Relaxed surfaces of Ni20As17Te8 (P-3m1)

Miller indices refer to the conventional cell with roughly a = 7.3 Å, c = 16.1 Å. A slab's termination, or an adsorbate's site, needn't be the most stable one. Unless it was free, the lattice is the bulk crystal's, which may come from another functional.

A (0001) slab (34 As, 40 Ni and 16 Te atoms), relaxed in r2SCAN:
90
Lattice="7.3055 0 0 0 12.6535 0 0 0 31.0149" pbc="T T F"
As 0 12.36 7.977
Te 0 9.927 8.85
Te 1.969 1.174 9.054
Te 5.336 1.174 9.054
Te 3.653 10.465 9.104
Te 0 4.243 9.163
Te 3.653 4.23 9.217
Te 1.875 7.267 9.187
Te 5.431 7.267 9.187
Ni 0 0.235 10.422
Ni 1.822 9.443 10.525
Ni 5.483 9.443 10.525
Ni 3.653 12.592 10.468
Ni 1.781 3.177 10.595
Ni 5.525 3.177 10.595
Ni 0 6.31 10.598
Ni 3.653 6.28 10.66
As 1.804 11.581 11.672
As 5.501 11.581 11.672
As 3.653 2.089 11.766
As 0 8.42 11.837
As 3.653 8.443 11.79
As 0 2.142 11.878
As 1.825 5.28 11.874
As 5.481 5.28 11.874
Ni 0 12.597 12.911
Ni 3.653 12.592 12.94
Ni 1.854 3.163 13.045
Ni 5.452 3.163 13.045
Ni 1.824 9.503 13.008
Ni 5.482 9.503 13.008
Ni 0 6.335 13.075
Ni 3.653 6.38 13.106
As 1.839 1.03 14.233
As 5.466 1.03 14.233
As 3.653 10.529 14.222
As 0 4.236 14.341
As 3.653 4.226 14.318
As 1.825 7.386 14.327
As 5.481 7.386 14.327
As 0 10.544 14.262
Ni 0 0.02 15.43
Ni 3.653 12.615 15.446
Ni 1.826 3.163 15.507
Ni 5.479 3.163 15.507
Ni 1.826 9.49 15.507
Ni 5.479 9.49 15.507
Ni 3.653 6.307 15.585
Ni 0 6.365 15.569
As 0 2.101 16.697
As 3.653 2.091 16.674
As 1.828 11.594 16.688
As 5.478 11.594 16.688
As 1.814 5.297 16.782
As 5.492 5.297 16.782
As 3.653 8.436 16.753
As 0 8.451 16.793
Ni 0 12.601 17.909
Ni 3.653 12.646 17.94
Ni 1.799 3.164 17.97
Ni 5.507 3.164 17.97
Ni 1.829 9.477 18.007
Ni 5.477 9.477 18.007
Ni 0 6.388 18.075
Ni 3.653 6.384 18.104
As 1.828 1.047 19.141
As 5.477 1.047 19.141
As 3.653 4.185 19.137
As 0 4.238 19.249
As 0 10.537 19.225
As 3.653 10.561 19.178
As 1.848 7.399 19.343
As 5.457 7.399 19.343
Ni 0 0.047 20.355
Ni 3.653 0.017 20.417
Ni 1.872 3.149 20.419
Ni 5.433 3.149 20.419
Ni 0 6.388 20.547
Ni 1.831 9.537 20.49
Ni 5.475 9.537 20.49
Ni 3.653 6.092 20.593
Te 0 2.097 21.798
Te 1.778 11.713 21.828
Te 5.528 11.713 21.828
Te 3.653 2.084 21.852
Te 0 8.515 21.911
Te 1.683 5.153 21.961
Te 5.622 5.153 21.961
Te 3.653 9.054 22.165
As 3.653 6.62 23.038

A (0001) slab (17 As, 20 Ni and 8 Te atoms), relaxed in r2SCAN with the first 20 atoms held:
45
Lattice="7.3055 0 0 -3.6528 6.3267 0 0 0 29.1417" pbc="T T F"
As 3.653 2.109 11.719
As 0 2.113 11.815
As -1.823 5.27 11.815
As 1.823 5.27 11.815
Ni 3.653 0.047 13.007
Ni 1.867 3.14 13.007
Ni 5.439 3.14 13.007
Ni 0 0 13.051
As 1.838 1.061 14.288
As 5.467 1.061 14.288
As 0 4.218 14.261
As 3.653 4.204 14.288
Ni 0 0 15.507
Ni 3.653 0 15.507
Ni -1.826 3.163 15.507
Ni 1.826 3.163 15.507
As 0 2.123 16.727
As -1.814 5.265 16.727
As 1.814 5.265 16.727
As 3.653 2.109 16.754
As 0 0 7.82
Te 0 4.218 8.936
Te 1.97 1.137 9.146
Te 5.335 1.137 9.146
Te 3.653 4.052 9.146
Ni 0 0 10.479
Ni -1.688 3.243 10.537
Ni 1.688 3.243 10.537
Ni 0 6.167 10.537
Ni 0 0 17.989
Ni -1.819 3.168 17.998
Ni 1.819 3.168 17.998
Ni 0 6.318 17.998
As 1.826 1.054 19.235
As 5.48 1.054 19.235
As 0 4.218 19.238
As 3.653 4.218 19.235
Ni 0 0 20.463
Ni 3.653 0.002 20.47
Ni 1.828 3.162 20.47
Ni 5.477 3.162 20.47
Te 0 2.109 21.859
Te 3.653 2.109 21.857
Te -1.826 5.272 21.859
Te 1.826 5.272 21.859
